Relaxed structures: amorphous SiO2/HfO2 with an oxide layer of 75% Ba and 25% Al

Each slab has the added oxide between SiO2 below and HfO2 above. Learned potentials melted, quenched and relaxed it. DFT then relaxed only its middle, for up to 12 steps.

A slab (Al2Ba6Hf24O105Si24), relaxed in r2SCAN:
161
Lattice="10.5 0 0 0 10.5 0 0 0 29" pbc="T T F"
O 8.869 8.301 5.069
O 10.175 5.834 5.19
O 0.759 0.532 5.327
O 6.502 7.397 5.316
O 6.655 10.052 5.319
O 0.396 3.266 5.372
O 6.299 2.237 5.455
O 8.28 4 5.471
O 0.887 8.255 5.631
Si 7.415 8.677 5.713
Si 10.03 7.358 5.757
Si 9.808 4.388 5.865
O 5.803 4.938 5.868
Si 6.811 3.659 6.062
Si 0.844 1.93 6.177
Si 6.358 0.833 6.3
Si 0.954 9.727 6.312
Si 6.037 6.415 6.511
O 2.39 1.992 6.74
O 4.859 0.7 7.016
O 2.43 9.941 6.98
O 7.738 0.859 7.199
O 4.779 7.23 7.153
O 9.678 7.114 7.32
O 10.159 9.803 7.334
O 10.222 1.77 7.377
O 7.6 8.695 7.356
Si 3.263 0.778 7.451
O 9.866 4.404 7.479
O 6.827 3.411 7.659
O 7.197 6.24 7.67
Si 9.21 0.554 7.846
Si 8.287 7.394 8.088
O 2.878 5.903 8.221
O 4.265 3.652 8.477
Si 3.914 7.117 8.496
O 1.607 3.769 8.83
O 2.739 8.217 8.806
Si 0.035 4.176 8.948
O 3.409 0.996 9.048
Si 5.831 3.355 8.962
Si 3.008 4.503 9.02
O 8.732 0.542 9.408
O 6.242 1.885 9.556
O 4.908 6.953 9.734
O 8.531 7.443 9.666
O 10.45 5.584 9.771
O 9.937 3.014 9.879
O 5.97 4.411 10.23
Si 2.042 8.445 10.236
O 4.632 9.275 10.152
Si 3.69 0.067 10.327
Si 7.498 1.148 10.319
O 0.506 8.068 10.312
Si 9.851 6.932 10.491
O 3.331 4.755 10.629
O 2.166 10.02 10.645
Si 4.632 7.821 11.165
O 6.867 10.43 11.168
O 8.097 2.228 11.384
Si 4.819 4.856 11.377
O 2.936 7.684 11.398
Si 9.756 2.484 11.453
O 4.288 0.73 11.694
O 10.433 1.15 11.981
O 5.104 6.383 11.999
O 9.588 6.673 12.019
Si 5.653 10.396 12.26
O 9.996 3.736 12.415
O 5.23 8.788 12.451
Ba 7.767 4.892 12.602
O 4.941 3.942 12.654
Ba 1.355 5.351 12.657
Ba 1.535 10.356 13.227
O 6.078 0.556 13.621
Ba 8.534 0.407 14.716
O 2.333 1.582 14.709
Ba 4.87 2.467 14.696
O 1.897 6.895 14.84
O 7.481 3.845 14.885
Ba 4.997 7.676 14.963
O 2.107 4.101 15.177
O 10.129 5.392 15.386
O 10.382 2.499 15.552
Si 1.509 2.602 15.609
O 0.044 9.349 15.608
O 6.8 9.244 15.685
Al 1.285 5.557 15.807
Al 1.472 8.337 15.755
O 3.066 9.088 15.885
Hf 8.981 3.942 16.062
O 1.964 2.527 17.206
O 7.89 2.675 17.355
O 1.123 7.822 17.384
O 4.912 0.201 17.533
O 8.565 0.161 17.463
O 4.941 2.888 17.518
O 8.222 5.241 17.541
O 1.744 5.352 17.491
O 4.852 5.372 17.583
Hf 6.757 9.52 17.573
O 1.45 10.398 17.838
O 5.23 8.151 17.885
Hf 10.132 9.307 17.882
Hf 3.317 9.444 17.881
Hf 3.228 4.008 17.981
Hf 6.574 4.084 18.071
O 8.168 8.138 18.052
O 10.207 2.564 18.943
Hf 8.49 1.561 19.036
Hf 1.357 1.503 19.076
Hf 4.957 1.481 19.131
Hf 8.636 6.51 19.12
Hf 1.349 6.649 19.083
Hf 4.756 6.677 19.135
O 3.068 7.864 19.174
O 3.146 2.666 19.428
O 10.234 7.882 19.373
O 6.691 0.17 19.488
O 6.654 2.788 19.549
O 6.652 5.662 19.547
O 3.319 0.15 19.585
O 10.108 0.109 19.564
O 3.181 5.35 19.594
O 10.251 5.384 19.588
O 1.435 1.316 21.228
O 4.939 1.311 21.227
O 8.443 1.315 21.232
O 1.439 6.567 21.24
O 4.941 6.562 21.237
O 8.446 6.564 21.236
O 1.442 4.04 21.436
O 4.938 4.035 21.425
O 8.444 4.038 21.431
O 1.443 9.287 21.428
O 4.944 9.285 21.422
O 8.447 9.287 21.425
Hf 3.191 5.154 21.723
Hf 6.691 5.153 21.717
Hf 10.193 5.156 21.724
Hf 3.193 10.402 21.707
Hf 6.695 10.402 21.711
Hf 10.194 10.406 21.714
Hf 1.44 2.564 22.818
Hf 4.939 2.564 22.813
Hf 8.441 2.567 22.818
Hf 1.443 7.82 22.823
Hf 4.944 7.818 22.817
Hf 8.445 7.818 22.818
O 3.189 1.271 23.179
O 6.69 1.271 23.184
O 10.191 1.274 23.188
O 6.688 3.713 23.241
O 10.19 3.715 23.25
O 3.193 6.525 23.194
O 6.696 6.522 23.188
O 10.192 6.526 23.198
O 3.196 8.967 23.241
O 6.694 8.965 23.239
O 10.194 8.97 23.245
O 3.193 3.713 23.25

A slab (Al2Ba6Hf24O105Si24), relaxed in r2SCAN:
161
Lattice="10.5 0 0 0 10.5 0 0 0 29" pbc="T T F"
O 4.819 0.511 5.054
O 2.461 5.691 5.218
O 5.513 8.206 5.206
O 1.726 8.403 5.321
O 7.354 10.024 5.322
O 10.147 10.12 5.294
O 2.208 0.648 5.382
O 3.628 3.132 5.408
O 5.112 5.533 5.395
O 7.657 6.452 5.359
O 10.402 6.494 5.588
Si 5.764 9.775 5.649
Si 3.611 1.467 5.731
Si 3.704 4.766 5.821
Si 6.106 6.777 5.798
Si 1.202 9.896 5.801
Si 1.471 6.856 5.856
Si 8.765 9.824 6.139
Si 8.962 6.721 6.33
O 8.879 8.307 6.735
O 8.666 0.412 7.328
O 3.866 1.414 7.331
O 5.441 9.821 7.256
O 3.632 4.993 7.441
O 6.324 6.992 7.403
O 1.096 9.805 7.405
O 8.414 3.063 7.476
O 1.766 6.825 7.465
O 8.94 5.704 7.609
Si 5.03 0.634 8.148
Si 7.987 1.631 8.125
O 6.371 1.542 8.198
Si 3.048 6.274 8.286
Si 8.961 4.293 8.406
O 4.09 7.516 8.484
O 0.04 3.918 8.767
Si 5.675 7.4 8.824
O 0.836 1.422 8.884
Si 0.937 10.315 8.901
O 8.618 1.517 9.556
O 6.369 8.658 9.598
O 10.214 9.509 9.588
O 4.622 0.334 9.655
Si 0.621 2.762 9.757
O 2.618 5.792 9.777
O 5.864 6.13 9.832
O 2.2 9.894 9.778
O 8.218 4.365 9.864
O 2.029 3.281 10.358
Si 3.512 10.161 10.635
Si 2.699 4.645 10.937
O 4.327 4.242 10.987
Si 7.022 9.196 11.003
Si 8.747 1.335 11.145
O 10.21 2.437 11.066
O 8.449 8.424 11.144
O 3.96 8.663 11.084
Si 9.92 9.171 11.148
O 7.257 0.283 11.197
Si 5.431 5.413 11.193
Si 8.174 4.157 11.489
O 9.686 0.166 11.847
O 3.371 0.606 11.904
O 6.669 4.683 11.918
O 7.963 2.561 11.955
O 0.352 8.31 12.071
O 4.849 6.449 12.284
O 6.2 8.666 12.324
O 9.202 4.908 12.424
O 2.223 4.974 12.419
Si 4.66 8.077 12.419
Ba 5.332 2.071 12.504
Ba 0.465 3.293 13.438
Ba 8.88 7.22 13.54
Ba 1.727 10 13.532
O 3.829 8.29 13.727
O 9.711 9.259 14.698
Ba 3.136 6.054 14.806
O 4.749 2.919 14.894
O 1.894 1.775 15.146
O 9.487 1.812 15.183
Al 9.004 0.162 15.538
O 1.903 8.431 15.616
O 3.866 10.291 15.846
O 7.285 0.132 15.863
Hf 3.736 1.762 16.095
Al 0.198 8.727 16.126
Ba 7.399 3.422 16.273
O 0.098 4.017 16.267
O 10.12 7.062 16.329
Si 3.229 8.93 16.497
O 4.338 7.717 16.599
Hf 0.479 2.013 16.685
O 10.363 10.388 16.778
O 5.401 1.915 17.547
O 2.45 2.287 17.548
Hf 10.485 5.569 17.589
Hf 6.671 0.204 17.75
O 1.923 5.689 17.785
O 8.127 1.683 17.865
O 6.644 5.841 17.875
O 2.453 9.257 17.881
O 7.552 8.862 18.054
Hf 5.675 7.612 18.241
O 9.036 4.354 18.483
O 5.079 9.551 18.494
O 0.201 2.136 18.73
O 9.428 6.863 19.125
Hf 2.16 2.234 19.545
O 3.907 3.772 19.486
Hf 7.801 5.496 19.481
O 4.214 7.199 19.459
Hf 8.903 1.781 19.649
Hf 5.296 2.391 19.556
Hf 2.745 5.756 19.612
O 3.944 0.963 19.689
Hf 8.649 8.623 19.687
Hf 3.235 9.49 19.651
O 9.389 10.441 19.758
O 6.803 0.822 19.905
O 1.661 0.301 20.136
O 6.824 3.768 20.084
O 1.45 4.062 20.133
O 1.693 7.372 20.141
O 6.942 7.415 20.085
O 2.829 2.144 21.711
O 8.081 2.144 21.729
O 2.824 5.643 21.71
O 8.076 5.648 21.728
O 2.83 9.157 21.712
O 8.085 9.154 21.729
O 0.299 2.144 21.915
O 5.555 2.146 21.921
O 0.296 5.643 21.912
O 5.551 5.648 21.915
O 0.302 9.146 21.917
O 5.556 9.149 21.92
Hf 1.416 0.396 22.197
Hf 6.671 0.397 22.214
Hf 1.412 3.894 22.195
Hf 6.667 3.897 22.211
Hf 1.411 7.395 22.193
Hf 6.666 7.397 22.212
Hf 4.076 2.146 23.302
Hf 9.333 2.142 23.311
Hf 4.075 5.645 23.299
Hf 9.331 5.642 23.311
Hf 4.079 9.149 23.3
Hf 9.335 9.144 23.312
O 2.785 0.401 23.672
O 5.225 0.396 23.734
O 8.039 0.396 23.69
O 10.482 0.393 23.732
O 2.782 3.897 23.668
O 5.221 3.899 23.729
O 8.035 3.895 23.685
O 10.478 3.893 23.729
O 2.782 7.398 23.662
O 5.221 7.396 23.73
O 8.036 7.397 23.685
O 10.478 7.39 23.727

A slab (Al2Ba6Hf24O105Si24), relaxed in r2SCAN:
161
Lattice="10.5 0 0 0 10.5 0 0 0 29" pbc="T T F"
O 3.032 5.545 5.027
O 3.666 2.724 5.104
O 1.016 7.548 5.062
O 8.821 7.913 5.328
O 10.329 9.98 5.253
O 4.324 0.111 5.489
O 6.169 8.656 5.452
O 1.853 0.997 5.635
O 9.912 2.078 5.748
O 6.963 6.157 5.692
Si 2.386 6.914 5.709
O 3.54 8.05 5.69
Si 10.304 8.427 5.731
Si 3.625 4.202 5.793
Si 3.38 1.358 5.956
Si 7.364 7.682 5.996
Si 4.714 9.126 6.033
Si 0.332 0.782 6.071
O 7.902 3.769 6.181
O 5.187 4.408 6.161
O 10.488 4.592 6.472
Si 6.7 4.818 6.538
Si 9.413 3.357 6.616
O 2.556 3.998 7.017
O 1.871 6.428 7.193
Si 1.29 4.928 7.429
O 10.494 8.426 7.361
O 3.558 1.579 7.562
O 7.48 7.823 7.595
O 4.841 9.188 7.635
O 0.295 0.471 7.674
O 6.757 5.049 8.149
O 9.469 2.91 8.177
Si 10.331 9.633 8.45
O 4.723 3.605 8.777
O 0.87 4.63 8.935
Si 3.988 2.093 9.026
Si 7.701 8.471 9.04
O 8.808 9.643 8.966
Si 4.985 9.729 9.172
Si 6.219 4.074 9.331
O 4.973 0.841 9.402
Si 10.114 3.722 9.449
O 6.392 9.132 9.67
O 0.804 9.316 9.67
O 7.026 2.778 9.833
O 9.039 4.78 10.032
O 8.14 7.23 9.954
O 2.834 2.271 10.148
O 3.884 9.069 10.177
O 0.243 2.735 10.543
O 6.431 5.188 10.568
Si 7.979 5.8 10.673
O 1.773 6.937 10.666
Si 1.085 8.301 10.899
Si 1.693 2.572 11.341
O 7.768 0.698 11.354
Si 7.297 2.285 11.404
Ba 3.689 5.682 11.513
O 10.231 8.299 11.823
Si 3.642 9.289 11.782
O 1.964 9.374 11.886
O 5.78 2.282 12.076
O 4.379 0.118 12.238
O 8.259 3.21 12.231
O 2.038 3.889 12.182
O 8.421 6.186 12.187
O 1.423 1.389 12.399
Si 9.076 7.596 12.743
O 4.09 8.056 12.671
Si 8.049 10.397 12.748
O 7.925 8.747 12.777
Al 0.755 10.4 12.944
Si 5.323 1.104 13.109
O 9.532 0.245 13.27
Ba 10.024 4.265 13.574
O 6.738 0.354 13.657
O 9.724 7.062 14.108
O 4.576 1.606 14.395
O 5.084 6.157 14.361
O 2.229 6.871 14.388
Al 3.919 7.434 14.36
O 1.177 9.725 14.491
Ba 4.079 3.993 15.03
Hf 0.774 7.971 15.27
O 4.349 8.496 15.714
Ba 0.555 1.327 16.068
Ba 6.886 7.013 16.099
O 9.704 3.57 16.202
Ba 5.945 0.742 16.354
O 9.533 8.472 16.386
O 6.181 3.438 16.511
O 2.401 2.983 16.622
O 1.723 7.892 16.972
Hf 3.536 8.381 17.547
O 8.086 0.215 17.914
O 7.925 5.316 18.02
O 4.158 10.213 17.99
Hf 9.62 4.023 18.063
O 0.889 5.176 18.134
O 4.958 7.069 18.077
O 0.628 10.292 18.093
Hf 9.358 9.143 18.198
Hf 6.319 3.83 18.342
Hf 2.34 3.641 18.404
O 4.284 4.447 18.407
O 7.638 8.024 18.602
O 0.447 2.58 18.722
O 5.778 1.976 18.986
O 8.136 2.894 19
O 2.751 7.425 19.407
O 2.821 2.051 19.5
O 9.953 7.667 19.536
Hf 4.326 0.683 19.706
Hf 0.994 0.854 19.691
Hf 7.696 1.04 19.661
Hf 4.287 6.062 19.656
Hf 1.001 6.437 19.715
Hf 8.082 6.481 19.697
O 6.228 5.337 20.11
O 9.545 0.069 20.175
O 2.542 4.991 20.229
O 9.668 5.161 20.154
O 2.586 10.187 20.272
O 6.145 10.314 20.258
O 0.873 1.046 21.85
O 4.381 1.047 21.845
O 4.379 6.292 21.846
O 7.875 6.292 21.85
O 7.884 1.042 21.854
O 0.87 6.293 21.85
O 0.874 3.768 22.039
O 4.377 3.771 22.039
O 7.874 3.764 22.039
O 0.878 9.021 22.042
O 4.382 9.023 22.03
O 7.884 9.017 22.041
Hf 2.625 4.889 22.332
Hf 6.128 4.889 22.333
Hf 9.623 4.887 22.332
Hf 2.631 10.14 22.328
Hf 6.135 10.14 22.328
Hf 9.631 10.14 22.339
Hf 0.876 2.304 23.431
Hf 4.378 2.305 23.428
Hf 7.877 2.304 23.435
Hf 0.875 7.554 23.431
Hf 4.378 7.557 23.423
Hf 7.877 7.552 23.432
O 2.632 1.016 23.796
O 6.129 1.016 23.798
O 9.631 1.015 23.811
O 2.626 6.268 23.796
O 6.128 6.267 23.802
O 9.625 6.263 23.802
O 2.626 3.457 23.859
O 6.126 3.458 23.863
O 9.625 3.456 23.86
O 2.631 8.707 23.853
O 6.126 8.708 23.854
O 9.628 8.705 23.867

A slab (Al2Ba6Hf24O105Si24), relaxed in r2SCAN:
161
Lattice="10.5 0 0 0 10.5 0 0 0 30" pbc="T T F"
O 9.397 2.346 5.473
O 0.727 4.237 5.506
O 8.346 4.826 5.48
O 1.41 1.772 5.942
Si 9.644 3.925 5.874
O 10.32 10.194 5.963
O 6.551 6.678 6.086
O 3.377 3.662 6.15
Si 10.37 1.303 6.259
Si 1.814 3.294 6.353
O 2.364 9.515 6.467
Si 7.235 5.285 6.596
O 6.019 4.172 6.741
O 4.699 8.564 6.692
Si 0.819 9.331 6.918
O 4.219 6.012 7.011
Si 4.443 4.417 7.134
Si 5.361 7.169 7.078
O 0.429 7.787 7.247
O 9.6 4.135 7.461
Si 3.451 9.07 7.596
O 9.992 1.498 7.84
O 1.483 3.366 7.951
O 7.773 5.666 8.106
O 2.749 7.837 8.433
O 0.869 9.965 8.418
Si 0.24 4.218 8.58
Si 1.226 7.245 8.595
O 5.928 7.349 8.606
O 4.053 10.207 8.599
O 4.112 3.984 8.658
O 0.948 5.666 8.691
Si 10.428 0.563 9.093
Si 7.051 6.421 9.349
O 8.97 0.041 9.474
O 0.332 7.808 9.877
Si 4.915 10.336 10.038
O 10.468 3.666 10.107
Si 3.574 4.123 10.145
O 6.53 10.016 10.067
O 8.316 6.951 10.161
O 0.744 1.165 10.277
O 2.528 2.971 10.414
O 6.148 5.577 10.404
O 4.754 1.376 10.584
O 2.957 5.531 10.582
Si 8.016 10.275 10.737
Si 1.032 2.618 10.82
Si 9.575 7.68 10.91
O 4.29 9.415 11.165
O 4.759 3.757 11.364
O 8.806 9.021 11.436
O 8.055 1.06 11.722
O 2.486 7.857 11.746
Si 5.656 5.171 11.902
Si 4.737 2.119 12.02
Si 2.884 6.343 12.028
O 10.022 6.812 12.187
O 2.134 10.447 12.348
O 0.923 2.444 12.407
Si 3.2 9.194 12.382
O 4.453 6.112 12.496
O 3.433 2.096 12.943
O 5.989 1.907 12.953
Ba 9.119 3.964 12.979
O 6.765 4.947 12.956
O 1.76 5.771 13.034
Si 1.976 1.336 13.186
Si 7.409 1.067 13.289
Si 0.459 6.729 13.605
O 3.945 8.94 13.737
O 7.269 10.079 13.749
Ba 6.374 7.786 14.078
O 8.228 2.032 14.262
O 0.852 8.093 14.264
O 10.034 5.729 14.494
O 1.483 1.239 14.653
Ba 9.858 9.984 15.48
O 8.662 7.604 16.093
Al 9.612 6.096 16.236
O 5.786 8.177 16.338
Ba 3.272 8.915 16.287
Ba 2.615 2.723 16.499
Ba 6.596 3.074 16.462
O 4.532 4.532 16.838
O 8.346 5.045 16.922
O 4.523 0.944 17.009
O 0.698 5.731 16.955
Al 7.331 8.219 17.129
O 1.199 10.301 17.239
O 8.012 9.844 17.488
Hf 4.388 5.263 18.602
O 7.035 7.207 18.613
O 2.646 4.218 18.685
O 2.9 6.797 18.713
O 6.504 1.802 18.824
O 9.938 4.11 18.811
Hf 4.633 0.626 18.914
O 2.764 1.677 18.911
O 6.35 4.537 18.859
Hf 8.218 5.37 18.934
Hf 1.004 5.456 18.893
O 9.815 6.775 18.901
O 9.848 1.208 19.011
Hf 1.264 0.284 19.083
Hf 7.952 0.32 19.208
O 3.268 9.62 19.259
O 6.048 9.771 19.555
O 0.944 9.139 20.173
Hf 2.816 7.975 20.323
Hf 9.885 2.823 20.407
Hf 6.341 3.084 20.435
O 4.501 4.15 20.422
Hf 6.567 8.039 20.389
O 8.396 9.242 20.376
Hf 2.766 3.01 20.461
Hf 9.886 7.916 20.499
O 8.158 4.027 20.55
O 1.068 4.058 20.665
O 4.709 7.163 20.722
O 4.661 1.612 20.822
O 1.185 6.721 20.832
O 1.147 1.517 20.913
O 8.076 1.549 20.93
O 8.123 6.71 20.924
O 2.897 2.706 22.535
O 6.398 2.708 22.536
O 9.892 2.71 22.538
O 2.897 7.958 22.547
O 6.398 7.96 22.549
O 9.89 7.961 22.55
O 2.899 0.179 22.733
O 6.4 0.18 22.736
O 9.898 0.181 22.736
O 2.9 5.432 22.739
O 6.401 5.433 22.741
O 9.9 5.434 22.743
Hf 1.149 1.295 23.019
Hf 4.651 1.294 23.019
Hf 8.148 1.298 23.021
Hf 1.149 6.547 23.033
Hf 4.651 6.546 23.032
Hf 8.149 6.55 23.036
Hf 2.9 3.957 24.122
Hf 6.4 3.957 24.124
Hf 9.899 3.958 24.125
Hf 2.899 9.213 24.128
Hf 6.399 9.212 24.13
Hf 9.898 9.214 24.131
O 1.148 2.664 24.489
O 4.649 2.663 24.491
O 8.148 2.665 24.496
O 1.146 7.918 24.503
O 4.648 7.917 24.504
O 8.146 7.918 24.511
O 1.15 10.36 24.55
O 1.153 5.105 24.556
O 4.649 5.104 24.554
O 8.151 5.106 24.557
O 4.648 10.36 24.551
O 8.149 10.361 24.553

A slab (Al2Ba6Hf24O105Si24), relaxed in r2SCAN:
161
Lattice="10.5 0 0 0 10.5 0 0 0 30" pbc="T T F"
O 9.19 0.723 5.5
O 6.332 1.3 5.48
O 3.861 0.31 5.643
O 1.359 10.039 5.726
O 3.289 8.157 5.907
O 3.444 5.372 6.059
Si 7.74 1.018 6.254
Si 4.929 1.329 6.333
Si 2.856 9.693 6.289
Si 10.483 0.13 6.371
O 4.402 2.863 6.413
Si 3.821 6.833 6.686
O 5.456 6.79 6.703
Si 3.469 4.04 7.009
O 7.414 4.981 6.973
O 7.447 10.14 7.036
O 1.947 3.514 7.059
O 8.003 7.577 7.069
O 0.426 1.409 7.242
O 7.867 2.301 7.24
O 9.841 3.925 7.207
O 9.927 9.384 7.245
Si 6.879 6.454 7.397
Si 0.567 2.962 7.633
Si 8.284 3.799 7.668
Si 8.409 9.022 7.674
O 5.157 0.792 7.867
O 3.045 9.826 7.919
O 3.082 6.84 8.164
O 3.98 4.497 8.514
O 5.314 8.679 8.687
Si 4.472 10.071 8.693
O 6.716 6.516 9.017
O 0.556 2.949 9.251
O 8.104 3.951 9.26
Si 3.361 5.758 9.318
O 8.279 9.181 9.266
Si 5.613 7.503 9.801
O 4.381 0.073 10.205
O 1.376 0.449 10.234
O 4.462 6.457 10.232
O 8.868 6.606 10.236
O 0.282 8.517 10.198
O 2.155 5.272 10.271
Si 9.155 8.218 10.37
Si 1.095 2.017 10.474
Si 8.12 5.105 10.515
O 2.467 2.723 11.046
Si 1.321 9.498 10.997
O 5.614 8.396 11.173
O 6.746 5.218 11.334
O 2.828 8.882 11.26
Si 2.444 4.281 11.548
Si 4.405 9.524 11.451
O 9.178 4.478 11.61
O 0.008 2.163 11.681
O 8.791 8.779 11.854
O 3.717 4.801 12.329
Si 10.197 3.571 12.416
O 0.695 9.748 12.489
O 1.137 4.364 12.558
Al 5.522 4.896 12.613
O 4.685 10.175 12.838
O 5.653 3.146 12.973
Si 9.925 8.841 13.068
O 10.41 7.359 13.375
Ba 2.353 6.798 13.841
O 9.643 3.315 13.915
O 5.734 6.099 13.861
Ba 3.01 1.129 14.027
O 7.631 1.482 14.202
Si 6.233 2.451 14.277
O 9.259 9.593 14.343
Ba 8.476 5.967 14.496
Ba 5.887 8.555 14.674
O 3.329 8.959 14.844
Si 8.531 2.651 14.929
O 7.182 3.648 15.021
O 5.191 1.792 15.284
Si 9.509 9.153 15.934
O 0.533 8.682 16.066
O 8.412 7.974 16.163
O 2.026 0.524 16.278
O 9.112 2.58 16.392
O 2.54 6.787 16.453
Hf 2.485 8.973 16.538
O 10.489 5.213 16.715
O 2.413 3.606 16.776
O 7.895 5.473 16.947
O 9.132 10.328 16.989
Ba 5.312 4.898 17.149
O 5.992 7.37 17.173
Hf 1.733 5.318 17.491
Ba 6.431 1.042 17.625
Hf 1.839 1.858 17.673
Hf 9.151 4.116 17.808
O 4.002 9.345 17.8
Hf 7.9 7.126 18.078
O 3.603 1.671 18.462
O 0.227 3.006 18.611
O 7.313 3.446 18.611
O 9.876 8.203 18.628
Al 9.742 9.99 18.62
Hf 5.128 8.129 18.839
O 7.069 9.071 18.796
O 0.724 0.46 18.908
O 3.744 6.694 18.911
O 9.021 5.63 19.393
O 1.221 5.667 19.438
O 6.485 6.09 19.402
O 3.478 4.187 19.649
O 8.842 0.396 19.886
O 5.649 0.767 20.079
Hf 10.422 1.85 20.293
Hf 3.882 2.293 20.279
Hf 7.206 4.428 20.329
Hf 10.357 7.088 20.265
Hf 2.956 5.949 20.456
Hf 7.011 9.99 20.626
O 1.854 2.406 20.814
O 8.898 3.122 20.832
O 1.753 7.702 20.836
O 5.496 8.529 20.832
O 5.559 3.333 20.871
O 8.801 8.183 20.93
O 0.123 1.478 22.457
O 3.619 1.479 22.459
O 7.122 1.478 22.458
O 0.123 6.729 22.461
O 3.62 6.728 22.462
O 7.119 6.73 22.462
O 0.12 4 22.65
O 3.621 4.001 22.654
O 7.121 4.001 22.652
O 0.121 9.25 22.652
O 3.624 9.253 22.651
O 7.12 9.25 22.655
Hf 1.87 2.882 22.942
Hf 5.371 2.883 22.943
Hf 8.871 2.882 22.942
Hf 1.872 8.133 22.945
Hf 5.37 8.131 22.948
Hf 8.871 8.132 22.947
Hf 0.122 0.217 24.038
Hf 3.622 0.217 24.04
Hf 7.122 0.216 24.041
Hf 0.121 5.466 24.04
Hf 3.62 5.466 24.043
Hf 7.121 5.466 24.041
O 1.87 1.506 24.415
O 5.372 1.501 24.41
O 8.871 1.502 24.411
O 1.871 6.757 24.418
O 5.368 6.752 24.417
O 8.871 6.753 24.415
O 1.868 4.315 24.469
O 5.372 4.311 24.472
O 8.871 4.313 24.47
O 1.872 9.567 24.468
O 5.37 9.56 24.477
O 8.872 9.563 24.473

A slab (Al2Ba6Hf24O105Si24), relaxed in r2SCAN:
161
Lattice="10.5 0 0 0 10.5 0 0 0 29" pbc="T T F"
O 3.067 4.83 5.054
O 4.667 7.1 5.122
O 5.625 4.54 5.173
O 2.52 8.545 5.249
O 5.421 1.825 5.434
O 1.335 2.779 5.463
O 0.708 10.421 5.506
Si 4.436 5.567 5.568
O 0.04 7.7 5.583
O 4.965 9.688 5.566
O 9.241 5.176 5.694
O 7.597 3.036 5.933
Si 4.02 8.399 5.858
O 3.071 0.876 5.955
Si 5.995 3.208 6.038
Si 1.106 8.886 5.966
Si 1.522 1.25 6.069
Si 2.011 4.146 6.096
Si 4.64 0.647 6.2
Si 10.241 6.297 6.361
O 1.077 5.396 6.549
Si 8.636 4.002 6.663
O 4.352 5.691 7.188
O 9.753 3.099 7.404
O 2.792 3.655 7.449
O 3.855 8.33 7.488
O 1.115 1.322 7.614
O 5.402 3.393 7.563
O 1.316 8.785 7.593
O 5.012 0.699 7.784
O 7.817 4.798 7.82
O 9.558 6.74 7.781
Si 4.153 4.334 8.047
Si 10.461 2.067 8.422
Si 2.661 8.774 8.51
Si 8.626 5.834 8.749
O 9.502 0.912 8.977
Si 4.664 0.16 9.261
O 7.65 7.171 9.344
O 3.112 10.128 9.257
O 0.651 3.001 9.519
O 5.668 9.386 9.513
O 4.231 4.237 9.648
O 2.563 7.579 9.593
O 9.062 4.839 9.995
Si 6.965 8.507 10.085
O 4.631 1.507 10.212
O 7.967 9.807 10.309
Si 8.982 0.556 10.458
O 1.533 5.377 10.52
Si 4.208 3.018 10.757
Si 1.258 3.803 10.769
Si 1.828 6.941 10.88
O 8.584 2.08 11.038
O 0.443 7.841 11.037
O 2.591 2.984 11.2
Si 8.987 3.74 11.275
O 6.434 7.919 11.505
O 10.106 10.44 11.458
O 0.053 3.695 11.864
O 4.97 3.297 12.11
Si 0.311 9.094 12.065
O 2.647 7.047 12.259
O 8.105 4.298 12.441
O 4.436 9.592 12.358
O 1.771 9.648 12.634
Si 5.803 8.764 12.784
Al 3.293 8.424 13.174
Ba 3.595 1.325 13.348
Ba 6.034 5.213 13.543
O 10.219 8.623 13.51
O 6.966 9.548 13.502
O 4.95 7.695 13.738
Ba 8.053 1.29 14.031
Al 0.975 9.542 14.367
Ba 9.781 5.213 14.525
O 2.542 8.823 14.839
O 0.331 0.537 14.902
O 5.569 0.961 14.995
O 7.746 3.673 15.143
O 7.582 6.623 15.485
O 0.563 3.371 15.658
O 2.951 1.957 15.904
O 5.253 3.731 16.057
Ba 6.285 8.874 16.062
Hf 1.039 1.671 16.409
Si 6.835 3.664 16.445
Ba 2.735 4.947 16.466
Hf 4.775 1.643 16.637
Si 8.079 6.383 16.984
Hf 2.773 8.692 16.998
O 9.644 6.169 17.115
O 1.512 7.19 17.166
O 4.27 7.289 17.17
O 6.941 2.247 17.266
O 1.287 10.098 17.347
O 4.334 10.19 17.261
O 7.31 4.907 17.465
O 7.552 7.401 18.126
O 7.624 10.287 18.116
O 0.494 1.795 18.385
O 0.925 4.715 18.387
O 4.047 4.939 18.545
O 4.265 1.831 18.628
Hf 0.47 6.672 18.814
O 3.018 8.682 19.02
Hf 7.585 1.66 19.183
Hf 4.223 6.933 19.186
O 10 8.544 19.211
Hf 0.58 10.32 19.289
O 8.881 3.233 19.445
Hf 4.236 10.307 19.402
O 5.615 8.616 19.491
Hf 7.659 8.956 19.486
Hf 7.592 4.857 19.592
O 6.323 3.253 19.725
Hf 0.516 3.414 19.692
Hf 4.221 3.49 19.794
O 2.362 0.427 20.044
O 9.265 0.592 20.012
O 9.351 5.876 19.995
O 2.304 6.43 19.976
O 6.062 0.619 20.073
O 5.931 5.977 20.055
O 2.359 3.094 20.215
O 0.639 4.619 21.637
O 4.136 4.617 21.639
O 7.636 4.618 21.637
O 0.638 9.869 21.635
O 4.136 9.868 21.636
O 7.638 9.868 21.634
O 0.639 1.896 21.83
O 4.138 1.895 21.831
O 7.637 1.895 21.829
O 0.639 7.146 21.831
O 4.138 7.144 21.834
O 7.639 7.145 21.829
Hf 2.388 0.782 22.12
Hf 5.887 0.782 22.119
Hf 9.388 0.783 22.119
Hf 2.387 6.031 22.122
Hf 5.888 6.031 22.122
Hf 9.389 6.032 22.121
Hf 0.639 3.367 23.22
Hf 4.138 3.367 23.221
Hf 7.638 3.367 23.22
Hf 0.638 8.619 23.22
Hf 4.139 8.618 23.221
Hf 7.639 8.618 23.218
O 2.389 2.22 23.645
O 5.888 2.222 23.644
O 9.387 2.22 23.643
O 2.385 4.662 23.597
O 5.888 4.663 23.596
O 9.388 4.661 23.593
O 2.388 7.471 23.646
O 5.889 7.473 23.644
O 9.388 7.471 23.645
O 2.386 9.913 23.594
O 5.889 9.913 23.593
O 9.386 9.912 23.591
